Relaxed structures from a DFT study of TiCl4 adsorbed on bare rutile SnO2(110)

They can include metastable forms and reference structures, such as a clean host or a free molecule. Learned potentials proposed many of the starting structures, and made any amorphous part.

A slab (Cl4O96Sn48Ti), relaxed in r2SCAN+rVV10 with the first 72 atoms held:
149
Lattice="11.7086 0 0 4.0184 10.9974 0 0 0 34" pbc="T T F"
O 7.163 0.916 5
O 9.784 2.749 5
O 12.405 4.582 5
O 3.318 6.415 5
O 5.939 8.248 5
O 8.56 10.081 5
Sn 5.852 0 6.164
Sn 8.473 1.833 6.164
Sn 11.095 3.666 6.164
Sn 13.716 5.498 6.164
Sn 4.628 7.331 6.164
Sn 7.25 9.164 6.164
O 9.682 0.104 6.285
O 4.644 1.728 6.286
O 12.303 1.937 6.285
O 7.265 3.561 6.286
O 3.216 3.77 6.285
O 9.886 5.394 6.286
O 5.837 5.603 6.285
O 12.507 7.226 6.286
O 8.458 7.436 6.285
O 3.42 9.059 6.286
O 11.079 9.269 6.285
O 6.041 10.892 6.286
Sn 11.706 0 6.57
Sn 2.619 1.833 6.57
Sn 5.24 3.666 6.57
Sn 7.861 5.498 6.57
Sn 10.482 7.331 6.57
Sn 13.104 9.164 6.57
O 7.163 0.916 7.616
O 9.784 2.749 7.616
O 12.405 4.582 7.616
O 3.318 6.415 7.616
O 5.939 8.248 7.616
O 8.56 10.08 7.616
O 11.706 0 8.556
O 2.619 1.833 8.556
O 5.24 3.666 8.556
O 7.861 5.499 8.556
O 10.482 7.332 8.556
O 13.103 9.165 8.556
Sn 7.163 0.916 9.634
Sn 9.784 2.749 9.634
Sn 12.405 4.582 9.634
Sn 3.317 6.415 9.634
Sn 5.939 8.248 9.634
Sn 8.56 10.081 9.634
O 9.226 0.756 9.745
O 5.099 1.077 9.744
O 11.848 2.589 9.745
O 7.72 2.91 9.744
O 2.76 4.421 9.745
O 10.341 4.743 9.744
O 5.381 6.254 9.745
O 12.962 6.576 9.744
O 8.002 8.087 9.745
O 3.875 8.409 9.744
O 10.623 9.92 9.745
O 6.496 10.242 9.744
Sn 1.308 0.916 9.898
Sn 3.929 2.749 9.898
Sn 6.551 4.582 9.898
Sn 9.172 6.415 9.898
Sn 11.793 8.248 9.898
Sn 14.414 10.081 9.898
O 11.706 0 11.166
O 2.619 1.833 11.166
O 5.24 3.666 11.166
O 7.861 5.498 11.166
O 10.482 7.331 11.166
O 13.104 9.164 11.166
O 7.167 0.954 11.749
O 9.747 2.759 11.749
O 12.381 4.577 11.72
O 3.328 6.408 11.717
O 5.941 8.236 11.717
O 8.572 10.101 11.72
Sn 5.868 0.012 13.021
Sn 11.078 3.655 13.022
Sn 13.701 5.5 12.967
Sn 4.625 7.335 12.992
Sn 7.252 9.178 12.967
Sn 8.472 1.834 13.096
O 12.262 1.989 13.132
O 3.166 3.829 13.099
O 12.54 7.171 13.137
O 8.419 7.502 13.098
O 3.461 9.001 13.135
O 11.044 9.325 13.131
O 6.081 10.842 13.137
O 9.647 0.154 13.153
O 4.669 1.675 13.15
O 7.284 3.533 13.233
Sn 5.214 3.657 13.198
O 9.927 5.352 13.15
Sn 7.878 5.52 13.198
O 5.8 5.655 13.186
Sn 11.704 0.001 13.255
Sn 2.605 1.838 13.256
Sn 10.482 7.346 13.256
Sn 13.103 9.167 13.255
O 12.439 4.577 14.325
O 3.308 6.412 14.324
O 5.944 8.256 14.324
O 8.552 10.047 14.325
O 7.145 0.887 14.393
O 9.817 2.756 14.393
O 5.086 3.692 15.225
O 7.889 5.652 15.224
O 2.588 1.884 15.279
O 10.445 7.377 15.278
O 13.121 9.118 15.269
O 4.053 10.965 15.269
O 7.716 2.915 16.309
Sn 6.529 4.613 16.295
Sn 12.42 4.584 16.308
Sn 3.295 6.447 16.305
Sn 5.916 8.28 16.305
Sn 8.552 10.067 16.308
O 9.191 0.806 16.467
Sn 7.151 0.93 16.455
O 5.075 1.04 16.455
Sn 9.774 2.765 16.456
O 10.384 4.752 16.455
O 5.342 6.31 16.518
O 11.844 2.68 16.593
O 12.987 6.518 16.594
O 10.538 9.954 16.591
O 6.542 10.199 16.594
Sn 1.306 0.945 16.72
Sn 3.935 2.735 16.736
O 2.774 4.5 16.69
Sn 9.183 6.405 16.736
O 7.923 8.101 16.689
Sn 11.766 8.259 16.72
O 3.91 8.357 16.651
Sn 14.389 10.116 16.713
O 5.529 3.704 17.817
O 7.727 5.24 17.815
O 11.705 0.021 17.874
O 2.648 1.838 17.913
O 10.467 7.305 17.913
O 13.084 9.172 17.874
Cl 6.992 1.206 18.903
Cl 9.566 3.012 18.905
Ti 7.086 3.813 19.137
Cl 5.494 3.394 20.648
Cl 8.016 5.177 20.644

A slab (Cl4O96Sn48Ti), relaxed in r2SCAN+rVV10 with the first 72 atoms held:
149
Lattice="11.7086 0 0 4.0184 10.9974 0 0 0 34" pbc="T T F"
O 7.163 0.916 5
O 9.784 2.749 5
O 12.405 4.582 5
O 3.318 6.415 5
O 5.939 8.248 5
O 8.56 10.081 5
Sn 5.852 0 6.164
Sn 8.473 1.833 6.164
Sn 11.095 3.666 6.164
Sn 13.716 5.498 6.164
Sn 4.628 7.331 6.164
Sn 7.25 9.164 6.164
O 9.682 0.104 6.285
O 4.644 1.728 6.286
O 12.303 1.937 6.285
O 7.265 3.561 6.286
O 3.216 3.77 6.285
O 9.886 5.394 6.286
O 5.837 5.603 6.285
O 12.507 7.226 6.286
O 8.458 7.436 6.285
O 3.42 9.059 6.286
O 11.079 9.269 6.285
O 6.041 10.892 6.286
Sn 11.706 0 6.57
Sn 2.619 1.833 6.57
Sn 5.24 3.666 6.57
Sn 7.861 5.498 6.57
Sn 10.482 7.331 6.57
Sn 13.104 9.164 6.57
O 7.163 0.916 7.616
O 9.784 2.749 7.616
O 12.405 4.582 7.616
O 3.318 6.415 7.616
O 5.939 8.248 7.616
O 8.56 10.08 7.616
O 11.706 0 8.556
O 2.619 1.833 8.556
O 5.24 3.666 8.556
O 7.861 5.499 8.556
O 10.482 7.332 8.556
O 13.103 9.165 8.556
Sn 7.163 0.916 9.634
Sn 9.784 2.749 9.634
Sn 12.405 4.582 9.634
Sn 3.317 6.415 9.634
Sn 5.939 8.248 9.634
Sn 8.56 10.081 9.634
O 9.226 0.756 9.745
O 5.099 1.077 9.744
O 11.848 2.589 9.745
O 7.72 2.91 9.744
O 2.76 4.421 9.745
O 10.341 4.743 9.744
O 5.381 6.254 9.745
O 12.962 6.576 9.744
O 8.002 8.087 9.745
O 3.875 8.409 9.744
O 10.623 9.92 9.745
O 6.496 10.242 9.744
Sn 1.308 0.916 9.898
Sn 3.929 2.749 9.898
Sn 6.551 4.582 9.898
Sn 9.172 6.415 9.898
Sn 11.793 8.248 9.898
Sn 14.414 10.081 9.898
O 11.706 0 11.166
O 2.619 1.833 11.166
O 5.24 3.666 11.166
O 7.861 5.498 11.166
O 10.482 7.331 11.166
O 13.104 9.164 11.166
O 7.185 0.912 11.716
O 9.793 2.735 11.733
O 12.401 4.559 11.716
O 3.337 6.445 11.723
O 8.524 10.072 11.723
O 5.93 8.26 11.751
Sn 8.478 1.838 13.015
Sn 11.087 3.663 13.015
Sn 2.013 5.503 12.952
Sn 9.864 10.993 12.952
O 4.689 1.676 13.109
O 7.305 3.504 13.134
O 3.183 3.831 13.113
O 9.925 5.336 13.134
O 12.54 7.166 13.109
Sn 4.648 7.343 13.059
Sn 7.231 9.149 13.06
O 11.032 9.32 13.113
O 9.651 0.157 13.178
Sn 2.632 1.843 13.213
O 12.263 1.984 13.178
Sn 5.244 3.666 13.248
O 5.801 5.654 13.152
Sn 10.48 7.328 13.249
O 8.422 7.487 13.152
O 3.453 9.018 13.184
Sn 13.089 9.155 13.213
O 6.068 10.847 13.184
Sn 15.725 10.996 13.242
Sn 7.862 5.497 13.254
O 7.149 0.905 14.314
O 12.419 4.591 14.315
O 3.286 6.404 14.315
O 8.581 10.106 14.315
O 9.781 2.753 14.376
O 5.937 8.249 14.435
O 2.671 1.892 15.217
O 13.028 9.134 15.217
O 11.698 0.01 15.324
O 5.25 3.638 15.266
O 7.882 5.468 15.267
O 10.504 7.312 15.266
Sn 7.157 0.91 16.294
Sn 12.411 4.585 16.295
Sn 3.309 6.417 16.296
Sn 8.56 10.089 16.296
Sn 9.777 2.758 16.398
O 9.2 0.773 16.527
Sn 1.393 0.963 16.542
O 11.839 2.619 16.53
O 5.303 6.27 16.505
Sn 5.943 8.24 16.544
O 8.014 8.166 16.504
O 3.85 8.375 16.47
Sn 14.34 10.017 16.542
O 6.535 10.252 16.469
O 5.135 1.024 16.611
O 7.742 2.829 16.595
O 2.717 4.473 16.599
O 10.408 4.694 16.595
O 12.999 6.523 16.612
O 10.589 9.978 16.599
Sn 3.955 2.77 16.727
Sn 6.543 4.589 16.707
Sn 9.166 6.423 16.707
Sn 11.764 8.23 16.728
O 2.586 1.839 17.841
O 13.107 9.198 17.842
O 11.637 0.099 17.942
O 5.253 3.668 17.9
O 7.871 5.483 17.867
O 10.474 7.319 17.9
Cl 5.851 8.373 18.909
Cl 9.902 2.572 19.117
Ti 11.198 0.725 19.551
Cl 1.213 1.339 20.693
Cl 14.054 10.308 20.69

A slab (Cl4O96Sn48Ti), relaxed in r2SCAN+rVV10 with the first 72 atoms held:
149
Lattice="11.7086 0 0 4.0184 10.9974 0 0 0 34" pbc="T T F"
O 7.163 0.916 5
O 9.784 2.749 5
O 12.405 4.582 5
O 3.318 6.415 5
O 5.939 8.248 5
O 8.56 10.081 5
Sn 5.852 0 6.164
Sn 8.473 1.833 6.164
Sn 11.095 3.666 6.164
Sn 13.716 5.498 6.164
Sn 4.628 7.331 6.164
Sn 7.25 9.164 6.164
O 9.682 0.104 6.285
O 4.644 1.728 6.286
O 12.303 1.937 6.285
O 7.265 3.561 6.286
O 3.216 3.77 6.285
O 9.886 5.394 6.286
O 5.837 5.603 6.285
O 12.507 7.226 6.286
O 8.458 7.436 6.285
O 3.42 9.059 6.286
O 11.079 9.269 6.285
O 6.041 10.892 6.286
Sn 11.706 0 6.57
Sn 2.619 1.833 6.57
Sn 5.24 3.666 6.57
Sn 7.861 5.498 6.57
Sn 10.482 7.331 6.57
Sn 13.104 9.164 6.57
O 7.163 0.916 7.616
O 9.784 2.749 7.616
O 12.405 4.582 7.616
O 3.318 6.415 7.616
O 5.939 8.248 7.616
O 8.56 10.08 7.616
O 11.706 0 8.556
O 2.619 1.833 8.556
O 5.24 3.666 8.556
O 7.861 5.499 8.556
O 10.482 7.332 8.556
O 13.103 9.165 8.556
Sn 7.163 0.916 9.634
Sn 9.784 2.749 9.634
Sn 12.405 4.582 9.634
Sn 3.317 6.415 9.634
Sn 5.939 8.248 9.634
Sn 8.56 10.081 9.634
O 9.226 0.756 9.745
O 5.099 1.077 9.744
O 11.848 2.589 9.745
O 7.72 2.91 9.744
O 2.76 4.421 9.745
O 10.341 4.743 9.744
O 5.381 6.254 9.745
O 12.962 6.576 9.744
O 8.002 8.087 9.745
O 3.875 8.409 9.744
O 10.623 9.92 9.745
O 6.496 10.242 9.744
Sn 1.308 0.916 9.898
Sn 3.929 2.749 9.898
Sn 6.551 4.582 9.898
Sn 9.172 6.415 9.898
Sn 11.793 8.248 9.898
Sn 14.414 10.081 9.898
O 11.706 0 11.166
O 2.619 1.833 11.166
O 5.24 3.666 11.166
O 7.861 5.498 11.166
O 10.482 7.331 11.166
O 13.104 9.164 11.166
O 7.147 0.9 11.714
O 9.801 2.792 11.724
O 12.384 4.599 11.749
O 3.312 6.406 11.726
O 5.976 8.236 11.744
O 8.56 10.043 11.751
Sn 8.478 1.83 12.941
Sn 13.705 5.485 13.039
Sn 4.636 7.336 12.998
Sn 9.858 10.988 13.023
O 9.645 0.161 13.115
O 4.679 1.665 13.127
O 12.265 1.991 13.145
O 7.299 3.501 13.101
Sn 11.117 3.677 13.068
O 3.181 3.819 13.143
O 5.793 5.645 13.136
O 12.549 7.181 13.128
O 3.467 9.009 13.121
Sn 7.246 9.166 13.081
O 11.054 9.329 13.141
O 6.077 10.838 13.146
Sn 5.234 3.65 13.242
O 9.911 5.357 13.236
Sn 7.836 5.481 13.186
Sn 10.507 7.349 13.191
O 8.433 7.469 13.239
Sn 13.123 9.169 13.241
Sn -0.001 0.001 13.252
Sn 2.617 1.831 13.257
O 7.175 0.953 14.314
O 9.746 2.73 14.309
O 3.313 6.437 14.309
O 12.411 4.589 14.434
O 5.932 8.225 14.394
O 8.58 10.077 14.404
O 7.774 5.403 15.224
O 10.582 7.383 15.227
O 2.639 1.828 15.264
O 5.278 3.609 15.26
O 13.132 9.188 15.257
O 15.7 10.988 15.263
Sn 9.223 6.332 16.235
Sn 7.167 0.948 16.295
Sn 9.803 2.705 16.286
Sn 3.291 6.425 16.287
O 10.317 4.671 16.431
Sn 5.913 8.247 16.442
Sn 8.571 10.109 16.45
O 11.785 2.586 16.489
O 2.782 4.498 16.509
O 5.336 6.262 16.467
O 12.969 6.579 16.52
O 8.021 8.061 16.548
O 10.639 9.973 16.465
O 6.54 10.181 16.485
O 9.166 0.804 16.612
O 5.183 1.064 16.594
Sn 12.427 4.554 16.554
O 3.869 8.33 16.587
Sn 1.318 0.898 16.695
Sn 3.93 2.759 16.717
O 7.79 2.915 16.663
Sn 6.496 4.578 16.683
Sn 11.832 8.299 16.669
Sn 14.422 10.074 16.726
O 7.957 5.777 17.844
O 10.185 7.337 17.832
O 2.631 1.82 17.861
O 5.26 3.687 17.906
O 13.065 9.186 17.904
O 4.038 10.967 17.876
Ti 8.52 7.358 18.711
Cl 12.272 4.627 18.901
Cl 6.117 7.976 18.932
Cl 8.765 9.827 18.933
Cl 8.865 6.88 20.798
